Relaxed structures from a DFT study of Cl substituting for Co at the coincidence interface of Si-terminated CoSi2(111) with N-terminated wurtzite AlN(000-1)

They can include metastable forms and reference structures, such as a clean host or a free molecule. Learned potentials proposed many of the starting structures, and made any amorphous part.

A periodic cell (Al52ClCo35N52Si72), relaxed in r2SCAN with the first 53 atoms held:
212
Lattice="11.2757 0 0 -5.6379 9.765 0 -1.1469 0.1713 22.6088" pbc="T T T"
Co 1.336 0.037 0.411
Co 5.09 0.062 0.425
Co 3.143 3.246 0.444
Co -0.554 3.274 0.433
Co -2.417 6.636 0.377
Co 5.113 6.554 0.401
Co 3.284 9.759 0.373
Co 6.971 3.286 0.582
Si -0.534 5.492 1.172
Si 3.195 5.456 1.185
Si 1.358 8.713 1.197
Si 5.07 2.213 1.343
Si 8.859 2.172 1.307
Si 6.989 5.485 1.274
Si 5.119 8.709 1.316
Si -2.42 8.757 1.317
Si 1.305 2.182 1.351
N 0.176 6.709 19.482
N 4.488 2.232 19.63
N 7.559 2.936 19.614
N -0.649 3.712 19.625
N 2.351 4.533 19.625
N 5.415 5.24 19.62
N -2.798 5.924 19.609
N 3.19 7.514 19.621
N -2.012 8.928 19.637
N 0.988 9.7 19.614
N 9.715 0.719 19.677
N 1.488 1.466 19.693
N -5.023 8.213 19.681
Al 6.229 1.706 20.177
Al 4.09 4 20.186
Al 7.144 4.7 20.184
Al -1.04 5.482 20.207
Al 1.856 6.281 20.202
Al -0.272 8.388 20.196
Al 3.259 0.918 20.273
Al -1.973 2.517 20.271
Al 1.117 3.248 20.291
Al 4.889 6.96 20.266
Al -3.301 7.631 20.295
Al 2.716 9.279 20.291
Al 0.179 0.21 20.4
Si 0.177 4.501 22.486
Si -5.459 7.832 22.547
Si 2.111 7.807 22.468
Si -1.71 7.852 22.473
Si -1.66 1.294 22.553
Si 2.057 1.276 22.568
Si 5.848 1.311 22.583
Si 3.943 4.515 22.59
Si -3.594 4.557 22.588
Co 0.189 6.721 22.59
Si 8.865 0.028 2.739
Si -2.418 6.553 2.732
Si 1.35 6.559 2.712
Si 5.097 6.558 2.749
Si 1.337 0.029 2.785
Si 5.096 0.042 2.768
Si -0.55 3.269 2.765
Si 3.205 3.268 2.797
Si 6.969 3.281 2.834
Co -0.508 5.471 3.431
Co 3.2 5.469 3.454
Co 6.968 5.476 3.521
Co -2.409 8.697 3.54
Co 1.345 8.716 3.479
Co 1.309 2.189 3.587
Co 5.098 2.186 3.62
Co 8.85 2.166 3.572
Co 5.082 8.731 3.572
Si -2.4 4.385 4.189
Si 3.187 1.104 4.331
Si 1.344 4.373 4.294
Si 5.073 4.394 4.293
Si -4.312 7.64 4.29
Si -0.522 7.617 4.289
Si 3.211 7.616 4.31
Si -0.56 1.117 4.393
Si 6.986 1.092 4.372
Si -0.493 5.482 5.731
Si 1.312 2.189 5.85
Si 8.835 2.167 5.835
Si 3.196 5.466 5.754
Si 6.945 5.514 5.771
Si -2.41 8.646 5.774
Si 1.411 8.677 5.771
Si 5.032 8.758 5.841
Si 5.085 2.197 5.864
Co -2.429 4.427 6.431
Co 3.13 1.054 6.586
Co 1.375 4.385 6.62
Co 5.07 4.413 6.637
Co -0.475 7.592 6.637
Co 3.176 7.614 6.643
Co -4.332 7.691 6.613
Co -0.62 1.162 6.828
Co 7.04 1.074 6.942
Si -0.445 9.724 7.019
Si 7.015 3.346 7.112
Si -0.568 3.402 7.115
Si -2.454 6.537 7.198
Si 5.064 6.581 7.159
Si 3.197 3.244 7.298
Si -4.439 9.771 7.316
Si 1.362 6.466 7.494
Si 3.271 9.641 7.593
Cl 3.717 0.361 8.581
Si 5.211 3.753 8.805
Si -2.397 4.212 8.756
Si 1.477 4.225 8.908
Si -0.618 7.317 8.873
Si 3.252 7.337 8.912
Si -4.468 7.405 8.863
Si -0.571 0.878 9.077
Si 7.159 0.576 9.208
Co 7.171 2.81 9.261
Co -0.494 3.145 9.306
Co 5.091 5.912 9.276
Co -2.541 6.357 9.441
Co 3.494 2.483 9.546
Co 1.669 6.165 10.136
Co 3.399 9.369 10.094
Si 7.019 4.935 10.225
Si 9.02 2.119 10.332
Si -0.686 5.257 10.29
Si 3.578 4.553 10.4
Si 0.66 8.385 10.408
Si 5.59 1.869 10.454
Si 1.225 2.342 10.454
Co -4.928 9.568 10.482
Si 5.022 7.706 10.564
Si -3.058 8.159 10.633
Si 2.922 0.71 10.82
N 9.203 2.403 12.132
N 7.075 4.784 12.085
N -1.024 5.389 12.113
N -0.087 8.494 12.108
N 6.083 1.782 12.205
N 1.091 3.058 12.18
N 3.989 4.115 12.173
N 1.929 6.214 12.226
N 2.798 9.264 12.218
N 4.961 7.108 12.265
N 0.222 0.195 12.424
N -3.183 7.743 12.378
N 3.189 0.951 12.548
Al 7.482 3.003 12.681
Al -0.676 3.605 12.675
Al 5.346 5.32 12.725
Al -2.795 5.937 12.678
Al 0.242 6.702 12.731
Al 9.743 0.658 12.781
Al 2.256 4.484 12.793
Al 3.166 7.521 12.764
Al 1.113 9.806 12.778
Al 4.404 2.336 12.856
Al -4.961 8.265 12.908
Al -1.833 8.971 12.873
Al 1.44 1.407 13.014
N 7.539 2.98 14.599
N -0.679 3.681 14.594
N 5.377 5.243 14.635
N -2.837 5.937 14.601
N 0.169 6.728 14.634
N 9.727 0.721 14.696
N 4.499 2.274 14.726
N 2.316 4.457 14.681
N 3.213 7.489 14.677
N -1.93 8.964 14.738
N 1.046 9.764 14.663
N 1.474 1.464 14.847
N -4.991 8.211 14.774
Al -1.997 2.464 15.233
Al 7.118 4.726 15.221
Al -1.115 5.438 15.194
Al 1.917 6.232 15.221
Al 0.165 0.198 15.333
Al 3.232 0.963 15.307
Al 6.244 1.748 15.255
Al 1.031 3.219 15.312
Al 4.067 4.015 15.282
Al 4.946 6.986 15.275
Al -3.25 7.691 15.269
Al -0.215 8.477 15.273
Al 2.787 9.246 15.255
N 6.246 1.723 17.15
N -1.984 2.469 17.137
N 7.123 4.716 17.125
N -1.114 5.442 17.083
N 1.925 6.234 17.106
N -0.247 8.476 17.138
N 0.173 0.205 17.217
N 3.221 0.952 17.195
N 1.052 3.226 17.189
N 4.08 3.994 17.169
N 4.945 6.981 17.168
N -3.279 7.697 17.162
N 2.776 9.246 17.151
Al 0.181 6.71 17.637
Al 4.504 2.226 17.737
Al 7.561 2.961 17.722
Al -0.681 3.713 17.737
Al 2.34 4.501 17.737
Al 5.396 5.239 17.733
Al -2.828 5.951 17.717
Al 3.206 7.495 17.726
Al -1.988 8.953 17.742
Al 1.039 9.723 17.727
Al 9.719 0.716 17.776
Al 1.478 1.46 17.784
Al -5.017 8.218 17.776

A periodic cell (Al52ClCo35N52Si72), relaxed in r2SCAN with the first 53 atoms held:
212
Lattice="11.2757 0 0 -5.6379 9.765 0 -1.1469 0.1713 22.6088" pbc="T T T"
Co 1.336 0.037 0.411
Co 5.09 0.062 0.425
Co 3.143 3.246 0.444
Co -0.554 3.274 0.433
Co -2.417 6.636 0.377
Co 5.113 6.554 0.401
Co 3.284 9.759 0.373
Co 6.971 3.286 0.582
Si -0.534 5.492 1.172
Si 3.195 5.456 1.185
Si 1.358 8.713 1.197
Si 5.07 2.213 1.343
Si 8.859 2.172 1.307
Si 6.989 5.485 1.274
Si 5.119 8.709 1.316
Si -2.42 8.757 1.317
Si 1.305 2.182 1.351
N 0.176 6.709 19.482
N 4.488 2.232 19.63
N 7.559 2.936 19.614
N -0.649 3.712 19.625
N 2.351 4.533 19.625
N 5.415 5.24 19.62
N -2.798 5.924 19.609
N 3.19 7.514 19.621
N -2.012 8.928 19.637
N 0.988 9.7 19.614
N 9.715 0.719 19.677
N 1.488 1.466 19.693
N -5.023 8.213 19.681
Al 6.229 1.706 20.177
Al 4.09 4 20.186
Al 7.144 4.7 20.184
Al -1.04 5.482 20.207
Al 1.856 6.281 20.202
Al -0.272 8.388 20.196
Al 3.259 0.918 20.273
Al -1.973 2.517 20.271
Al 1.117 3.248 20.291
Al 4.889 6.96 20.266
Al -3.301 7.631 20.295
Al 2.716 9.279 20.291
Al 0.179 0.21 20.4
Si 0.177 4.501 22.486
Si -5.459 7.832 22.547
Si 2.111 7.807 22.468
Si -1.71 7.852 22.473
Si -1.66 1.294 22.553
Si 2.057 1.276 22.568
Si 5.848 1.311 22.583
Si 3.943 4.515 22.59
Si -3.594 4.557 22.588
Co 0.189 6.721 22.59
Si -2.43 6.538 2.728
Si 1.295 6.516 2.668
Si 5.06 6.548 2.718
Si -0.569 3.196 2.779
Si 3.127 3.199 2.791
Si 6.972 3.225 2.838
Si 3.217 9.74 2.753
Si -4.341 9.751 2.79
Si -0.585 9.784 2.785
Co -0.544 5.4 3.427
Co 3.114 5.417 3.412
Co 1.307 8.657 3.426
Co 6.969 5.47 3.479
Co 8.84 2.111 3.575
Co 5.066 8.649 3.591
Co -2.47 8.685 3.58
Co 1.274 2.103 3.669
Co 5.026 2.178 3.661
Si 5.05 4.435 3.981
Si -2.439 4.327 4.196
Si -0.571 7.563 4.211
Si 6.951 1.005 4.332
Si 1.264 4.277 4.324
Si 3.163 7.547 4.282
Si -4.348 7.576 4.368
Si -0.607 0.992 4.467
Si 3.125 1.021 4.46
Si -0.588 5.271 5.724
Si 3.062 5.281 5.699
Si 6.887 5.321 5.715
Si 1.306 8.516 5.725
Si 5.027 1.838 5.889
Si 8.794 1.964 5.851
Si 5.016 8.542 5.899
Si -2.531 8.59 5.857
Si 1.216 1.964 5.987
Co 4.938 4.077 6.124
Co -0.572 7.441 6.449
Co -2.513 4.185 6.476
Co 3.118 7.364 6.576
Co 6.946 0.854 6.691
Co 1.224 4.228 6.75
Co -4.397 7.468 6.802
Co -0.741 0.862 6.881
Co 3.097 0.872 6.903
Si 6.88 3.094 7.016
Si -2.458 6.395 7.045
Si 4.967 6.197 7.13
Si 3.165 3.089 7.161
Si -0.609 9.54 7.249
Si -0.658 3.065 7.292
Si 1.202 6.401 7.356
Si 3.046 9.392 7.488
Si -4.481 9.74 7.738
Si 5.233 3.932 8.365
Si -2.166 4.521 8.604
Si -0.733 7.417 8.683
Si 3.175 7.028 8.837
Si 6.788 0.433 8.912
Si 2.008 4.368 8.923
Si -4.639 7.712 9.03
Si 10.114 0.465 9.223
Co -0.114 3.988 9.286
Co -2.713 6.506 9.321
Co 3.591 2.69 9.405
Co 5.226 5.935 9.369
Co -1.186 9.541 9.419
Co 1.133 6.405 9.788
Cl 7.786 3.073 9.862
Co 2.715 8.853 10.043
Si 5.445 1.664 10.271
Si -1.237 2.444 10.339
Co -4.865 9.699 10.272
Si 1.288 2.635 10.422
Si 7.055 5.36 10.375
Si -0.93 5.66 10.436
Si 4.154 4.427 10.493
Si 4.804 7.851 10.535
Si -2.961 8.319 10.539
Si 0.434 8.454 10.503
Si 2.936 0.896 10.587
N 6.165 1.827 12.03
N -1.79 2.518 12.085
N 7.171 4.923 12.128
N 1.214 3.201 12.198
N 4.152 4.177 12.244
N -1.036 5.546 12.227
N -0.078 8.55 12.248
N 2.83 9.343 12.212
N 0.295 0.294 12.325
N 1.975 6.279 12.268
N 4.995 7.248 12.254
N -3.116 7.891 12.301
N 3.267 1.053 12.374
Al 7.622 3.056 12.561
Al 9.822 0.725 12.74
Al -0.536 3.77 12.749
Al 6.802 0.113 12.759
Al 4.527 2.372 12.818
Al 2.376 4.585 12.792
Al 5.431 5.462 12.775
Al -2.749 6.104 12.776
Al 0.318 6.782 12.809
Al 3.184 7.6 12.773
Al 1.53 1.493 12.938
Al -4.902 8.386 12.857
Al -1.804 9.097 12.88
N 7.609 3.035 14.514
N -0.612 3.77 14.633
N 9.779 0.781 14.661
N 4.569 2.317 14.69
N 2.395 4.514 14.686
N 5.438 5.324 14.655
N -2.8 6.037 14.652
N 0.22 6.79 14.696
N 3.263 7.556 14.69
N -4.943 8.288 14.736
N -1.904 9.052 14.736
N 1.094 9.836 14.657
N 1.537 1.526 14.79
Al 6.31 1.807 15.239
Al -1.939 2.522 15.211
Al 7.172 4.778 15.211
Al -1.07 5.515 15.233
Al 1.975 6.286 15.23
Al 2.832 9.31 15.245
Al 0.218 0.27 15.306
Al 3.278 1.035 15.313
Al 1.104 3.277 15.306
Al 4.131 4.064 15.272
Al 4.995 7.068 15.28
Al -3.222 7.784 15.293
Al -0.176 8.551 15.269
N 6.278 1.763 17.137
N -1.959 2.502 17.12
N 7.154 4.739 17.115
N -1.093 5.479 17.106
N 1.958 6.265 17.116
N -0.225 8.518 17.137
N 2.803 9.284 17.146
N 0.202 0.247 17.197
N 3.246 0.995 17.194
N 1.085 3.255 17.184
N 4.116 4.022 17.16
N 4.978 7.022 17.169
N -3.259 7.742 17.174
Al 0.209 6.746 17.636
Al 4.535 2.259 17.74
Al 7.59 2.989 17.725
Al -0.655 3.742 17.734
Al 2.371 4.529 17.736
Al 5.424 5.27 17.728
Al -2.809 5.984 17.72
Al 3.232 7.528 17.726
Al -1.964 8.991 17.748
Al 1.064 9.757 17.726
Al 9.744 0.748 17.771
Al 1.503 1.493 17.788
Al -4.996 8.259 17.783

A periodic cell (Al52Co36N52Si72), relaxed in r2SCAN with the first 53 atoms held:
212
Lattice="11.2757 0 0 -5.6379 9.765 0 -1.1469 0.1713 22.6088" pbc="T T T"
Co 1.336 0.037 0.411
Co 5.09 0.062 0.425
Co 3.143 3.246 0.444
Co -0.554 3.274 0.433
Co -2.417 6.636 0.377
Co 5.113 6.554 0.401
Co 3.284 9.759 0.373
Co 6.971 3.286 0.582
Si -0.534 5.492 1.172
Si 3.195 5.456 1.185
Si 1.358 8.713 1.197
Si 5.07 2.213 1.343
Si 8.859 2.172 1.307
Si 6.989 5.485 1.274
Si 5.119 8.709 1.316
Si -2.42 8.757 1.317
Si 1.305 2.182 1.351
N 0.176 6.709 19.482
N 4.488 2.232 19.63
N 7.559 2.936 19.614
N -0.649 3.712 19.625
N 2.351 4.533 19.625
N 5.415 5.24 19.62
N -2.798 5.924 19.609
N 3.19 7.514 19.621
N -2.012 8.928 19.637
N 0.988 9.7 19.614
N 9.715 0.719 19.677
N 1.488 1.466 19.693
N -5.023 8.213 19.681
Al 6.229 1.706 20.177
Al 4.09 4 20.186
Al 7.144 4.7 20.184
Al -1.04 5.482 20.207
Al 1.856 6.281 20.202
Al -0.272 8.388 20.196
Al 3.259 0.918 20.273
Al -1.973 2.517 20.271
Al 1.117 3.248 20.291
Al 4.889 6.96 20.266
Al -3.301 7.631 20.295
Al 2.716 9.279 20.291
Al 0.179 0.21 20.4
Si 0.177 4.501 22.486
Si -5.459 7.832 22.547
Si 2.111 7.807 22.468
Si -1.71 7.852 22.473
Si -1.66 1.294 22.553
Si 2.057 1.276 22.568
Si 5.848 1.311 22.583
Si 3.943 4.515 22.59
Si -3.594 4.557 22.588
Co 0.189 6.721 22.59
Si -2.422 6.549 2.742
Si 1.344 6.522 2.703
Si 5.08 6.514 2.749
Si -0.536 3.225 2.775
Si 3.183 3.208 2.807
Si 6.964 3.237 2.844
Si 3.235 9.75 2.75
Si -4.318 9.765 2.794
Si -0.562 9.772 2.774
Co -0.503 5.436 3.431
Co 8.868 2.128 3.549
Co 3.174 5.407 3.46
Co 6.968 5.461 3.512
Co 1.338 8.67 3.455
Co 5.07 2.129 3.618
Co -2.446 8.698 3.588
Co 5.086 8.66 3.591
Co 1.306 2.129 3.661
Si -2.4 4.35 4.141
Si 5.075 4.346 4.227
Si 6.984 1.037 4.347
Si 1.32 4.306 4.348
Si -0.542 7.592 4.258
Si 3.188 7.564 4.31
Si -0.567 1.026 4.446
Si -4.318 7.61 4.38
Si 3.18 1.065 4.47
Si -0.496 5.386 5.731
Si 8.864 2.072 5.797
Si 3.155 5.335 5.765
Si 6.962 5.437 5.753
Si 1.334 8.62 5.775
Si 5.099 2.056 5.871
Si 5.046 8.623 5.892
Si -2.469 8.677 5.869
Si 1.272 2.043 5.973
Co -2.401 4.301 6.368
Co 5.106 4.313 6.509
Co -0.541 7.552 6.53
Co 3.124 7.45 6.605
Co 7.052 0.992 6.744
Co 1.295 4.288 6.751
Co -4.323 7.596 6.802
Co -0.709 0.932 6.865
Co 3.159 0.996 6.894
Si 7.047 3.227 7.041
Si -2.403 6.432 7.076
Si -0.615 3.152 7.234
Si 3.246 3.197 7.231
Si 5.015 6.451 7.158
Si -0.526 9.694 7.281
Si 1.208 6.458 7.425
Si 3.112 9.44 7.575
Si 1.217 0.071 7.733
Si -2.371 4.354 8.63
Si 5.368 3.772 8.685
Si -0.852 7.532 8.774
Si 3.17 7.052 8.888
Si 6.944 0.557 9.008
Si 1.919 4.303 8.998
Si -4.664 7.782 9.026
Si 10.226 0.659 9.219
Co 7.327 2.847 9.239
Co -0.209 3.954 9.279
Co 5.259 5.967 9.336
Co -2.865 6.459 9.282
Co 3.565 2.621 9.415
Co -1.054 9.738 9.444
Co 1.075 6.427 9.79
Co 2.756 8.877 10.086
Si -1.893 2.559 10.219
Si 5.608 1.901 10.341
Si 7.075 4.879 10.265
Co -4.864 9.729 10.259
Si 1.086 2.507 10.379
Si 3.956 4.507 10.435
Si -1.042 5.633 10.376
Si 4.804 7.877 10.528
Si -2.935 8.318 10.488
Si 0.474 8.524 10.495
Si 2.893 0.897 10.588
N 6.105 1.844 12.127
N -1.984 2.529 12.057
N 1.088 3.155 12.15
N 7.107 4.851 12.102
N 4.052 4.191 12.193
N -1.109 5.543 12.175
N 1.905 6.272 12.239
N 4.965 7.221 12.217
N -0.115 8.562 12.226
N 2.77 9.325 12.207
N 0.231 0.282 12.294
N -3.143 7.882 12.255
N 3.201 1.047 12.37
Al 7.526 3.049 12.623
Al 9.752 0.739 12.689
Al -0.653 3.742 12.676
Al 5.383 5.431 12.726
Al -2.833 6.078 12.719
Al 3.14 7.578 12.748
Al 6.748 0.115 12.784
Al 4.439 2.381 12.815
Al 2.271 4.559 12.752
Al 0.246 6.777 12.775
Al -4.937 8.373 12.825
Al 1.46 1.481 12.924
Al -1.848 9.094 12.865
N 9.736 0.78 14.631
N 7.555 3.029 14.561
N -0.672 3.759 14.588
N 5.39 5.311 14.624
N -2.854 6.029 14.616
N 4.51 2.317 14.69
N 2.335 4.502 14.654
N 0.169 6.783 14.67
N 3.223 7.544 14.668
N -4.981 8.281 14.709
N -1.944 9.046 14.724
N 1.053 9.829 14.67
N 1.486 1.517 14.776
Al 6.255 1.804 15.246
Al -1.984 2.515 15.206
Al 7.124 4.776 15.207
Al -1.121 5.504 15.202
Al 1.928 6.277 15.205
Al 2.799 9.302 15.232
Al 0.172 0.261 15.288
Al 3.228 1.03 15.304
Al 1.044 3.27 15.281
Al 4.077 4.064 15.258
Al 4.957 7.055 15.256
Al -3.26 7.773 15.273
Al -0.219 8.54 15.262
N 6.248 1.759 17.143
N -1.98 2.496 17.119
N 7.127 4.742 17.114
N -1.119 5.474 17.088
N 1.932 6.261 17.1
N -0.251 8.512 17.133
N 2.783 9.279 17.138
N 0.177 0.24 17.186
N 3.218 0.991 17.189
N 1.056 3.253 17.168
N 4.087 4.023 17.152
N 4.956 7.017 17.154
N -3.283 7.738 17.161
Al 0.185 6.739 17.629
Al 4.508 2.257 17.735
Al 7.567 2.987 17.718
Al -0.678 3.74 17.728
Al 2.345 4.526 17.728
Al 5.4 5.268 17.724
Al -2.831 5.981 17.714
Al 3.21 7.523 17.716
Al -1.987 8.987 17.742
Al 1.043 9.751 17.72
Al 9.723 0.743 17.767
Al 1.477 1.49 17.78
Al -5.018 8.254 17.775

A slab (Al52ClCo35N52Si72, net moment 8 μB), relaxed in r2SCAN with the first 53 atoms held:
212
Lattice="11.2757 0 0 -5.6379 9.765 0 0 0 33.66" pbc="T T F"
N 0.176 6.709 13.651
N 9.715 0.719 13.846
N 4.488 2.232 13.799
N 7.559 2.936 13.782
N -0.649 3.712 13.794
N 2.351 4.533 13.793
N 5.415 5.24 13.789
N -2.798 5.924 13.778
N 3.19 7.514 13.79
N 6.253 8.213 13.85
N -2.012 8.928 13.806
N 0.988 9.7 13.783
N 1.488 1.466 13.862
Al 6.229 1.706 14.346
Al 3.259 0.918 14.441
Al 9.303 2.517 14.44
Al 4.09 4 14.354
Al 7.144 4.7 14.353
Al -1.04 5.482 14.376
Al 1.856 6.281 14.371
Al 4.889 6.96 14.434
Al -0.272 8.388 14.364
Al 1.117 3.248 14.46
Al -3.301 7.631 14.463
Al 2.716 9.279 14.459
Al 0.179 0.21 14.569
Si 2.111 7.807 16.637
Si -1.71 7.852 16.642
Si 2.057 1.276 16.737
Si 9.616 1.294 16.721
Si 0.177 4.501 16.654
Si 5.817 7.832 16.716
Si 5.848 1.311 16.752
Si 3.943 4.515 16.758
Si 7.682 4.557 16.756
Co 0.189 6.721 16.759
Co 0.189 0.208 17.189
Co 3.943 0.233 17.203
Co 7.775 0.165 17.151
Co -1.701 3.445 17.211
Co 1.996 3.418 17.222
Co 3.966 6.725 17.178
Co -3.564 6.808 17.154
Co 5.824 3.458 17.36
Si -1.681 5.663 17.95
Si 2.048 5.628 17.963
Si 0.211 8.884 17.974
Si 7.712 2.344 18.084
Si 0.158 2.354 18.128
Si 3.924 2.384 18.12
Si 5.842 5.656 18.052
Si -3.567 8.929 18.094
Si 3.972 8.88 18.094
N 3.216 0.968 6.536
N 9.28 2.467 6.5
N 4.081 3.968 6.55
N -1.122 5.465 6.548
N 4.951 6.968 6.5
N -0.26 8.471 6.539
N 0.175 0.207 6.617
N 6.244 1.714 6.627
N 1.04 3.209 6.616
N 7.111 4.719 6.625
N 1.91 6.225 6.621
N -3.29 7.731 6.614
N 2.782 9.23 6.613
Al 9.705 0.783 6.947
Al 4.462 2.233 6.927
Al -0.749 3.721 6.897
Al 5.327 5.244 6.912
Al 0.122 6.737 6.909
Al 3.281 7.458 6.939
Al 6.202 8.173 6.949
Al -1.95 9.019 6.909
Al 1.001 9.681 6.95
Al 1.532 1.44 6.964
Al 7.609 2.947 6.953
Al 2.391 4.451 6.957
Al -2.806 5.96 6.951
N 9.731 0.691 8.893
N 1.466 1.464 8.903
N 4.523 2.202 8.908
N 7.544 2.968 8.904
N -0.668 3.696 8.882
N 2.34 4.465 8.896
N 5.394 5.22 8.901
N -2.875 5.973 8.891
N 0.197 6.716 8.888
N 3.206 7.483 8.886
N 6.259 8.24 8.895
N -2.011 8.961 8.888
N 1.062 9.745 8.892
Al -1.113 5.453 9.343
Al -0.262 8.475 9.348
Al 0.181 0.21 9.448
Al 3.212 0.951 9.394
Al 6.247 1.719 9.431
Al 9.299 2.458 9.382
Al 1.045 3.213 9.431
Al 4.093 3.964 9.384
Al 7.111 4.718 9.426
Al 1.918 6.223 9.403
Al 4.954 6.976 9.384
Al -3.296 7.723 9.428
Al 2.784 9.23 9.428
N 3.204 0.952 11.349
N 9.299 2.456 11.333
N 4.084 3.975 11.339
N -1.12 5.448 11.282
N 1.931 6.23 11.313
N 4.948 6.987 11.337
N -0.27 8.48 11.29
N 2.777 9.241 11.349
N 0.181 0.21 11.376
N 6.243 1.711 11.357
N 1.065 3.21 11.358
N 7.126 4.71 11.351
N -3.302 7.707 11.354
Al 0.175 6.718 11.764
Al 9.723 0.714 11.907
Al 1.482 1.459 11.916
Al 4.498 2.216 11.862
Al 7.564 2.951 11.859
Al -0.674 3.714 11.854
Al 2.351 4.488 11.864
Al 5.39 5.232 11.856
Al -2.832 5.955 11.854
Al 3.211 7.489 11.862
Al 6.249 8.222 11.91
Al -1.998 8.958 11.861
Al 1.026 9.711 11.857
Si 7.719 0.2 19.549
Si -3.572 6.738 19.538
Si 0.19 6.721 19.488
Si 3.954 6.724 19.547
Si 0.187 0.207 19.571
Si 3.94 0.216 19.565
Si -1.695 3.456 19.564
Si 2.05 3.454 19.579
Si 5.825 3.465 19.638
Co 2.048 5.65 20.236
Co -1.669 5.651 20.226
Co 0.191 8.865 20.236
Co 7.722 2.358 20.35
Co 5.832 5.659 20.332
Co -3.569 8.894 20.338
Co 3.948 8.887 20.337
Co 0.179 2.372 20.362
Co 3.928 2.373 20.371
Si 2.06 1.291 21.143
Si 5.828 1.271 21.075
Si 9.587 1.283 21.142
Si 0.187 4.555 21.081
Si 3.934 4.568 21.073
Si 7.726 4.559 21.06
Si -1.687 7.804 21.073
Si 2.067 7.801 21.083
Si 5.829 7.811 21.127
Si 0.189 2.382 22.646
Si -1.68 5.64 22.566
Si 2.061 5.642 22.577
Si 5.829 5.658 22.641
Si -3.563 8.889 22.626
Si 0.195 8.88 22.574
Si 3.947 8.886 22.629
Si 3.929 2.368 22.668
Si 7.734 2.361 22.655
Co 7.726 4.553 23.35
Co 5.833 1.275 23.364
Co 0.19 4.558 23.371
Co 3.934 4.563 23.372
Co -1.682 7.801 23.366
Co 2.065 7.803 23.373
Co 5.829 7.833 23.439
Co 2.042 1.28 23.456
Co 9.616 1.271 23.46
Si 3.959 0.2 24.14
Si 5.833 3.465 24.116
Si -3.556 6.714 24.132
Si 0.191 6.721 24.142
Si 0.194 0.203 24.208
Si 7.695 0.2 24.164
Si -1.688 3.477 24.156
Si 2.068 3.481 24.158
Si 3.939 6.717 24.155
Si 2.04 1.271 25.729
Si 5.825 1.271 25.669
Si 9.618 1.277 25.739
Si 0.188 4.575 25.666
Si 3.928 4.564 25.683
Si 7.725 4.567 25.658
Si -1.653 7.786 25.67
Si 2.049 7.796 25.667
Si 5.835 7.842 25.716
Co 3.913 0.205 26.426
Co 5.828 3.467 26.396
Co 0.201 6.716 26.426
Co -3.582 6.756 26.419
Co 7.729 0.234 26.467
Co -1.698 3.439 26.457
Co 2.072 3.429 26.456
Co 3.987 6.74 26.454
Si 3.996 2.387 27.062
Si 7.658 2.412 27.077
Si 0.187 2.547 27.125
Si -1.705 5.64 27.093
Si 2.083 5.631 27.106
Si 5.85 5.593 27.061
Si 3.796 8.804 27.14
Si 0.18 8.9 27.099
Si -3.506 8.853 27.171
Cl -4.401 9.363 28.992
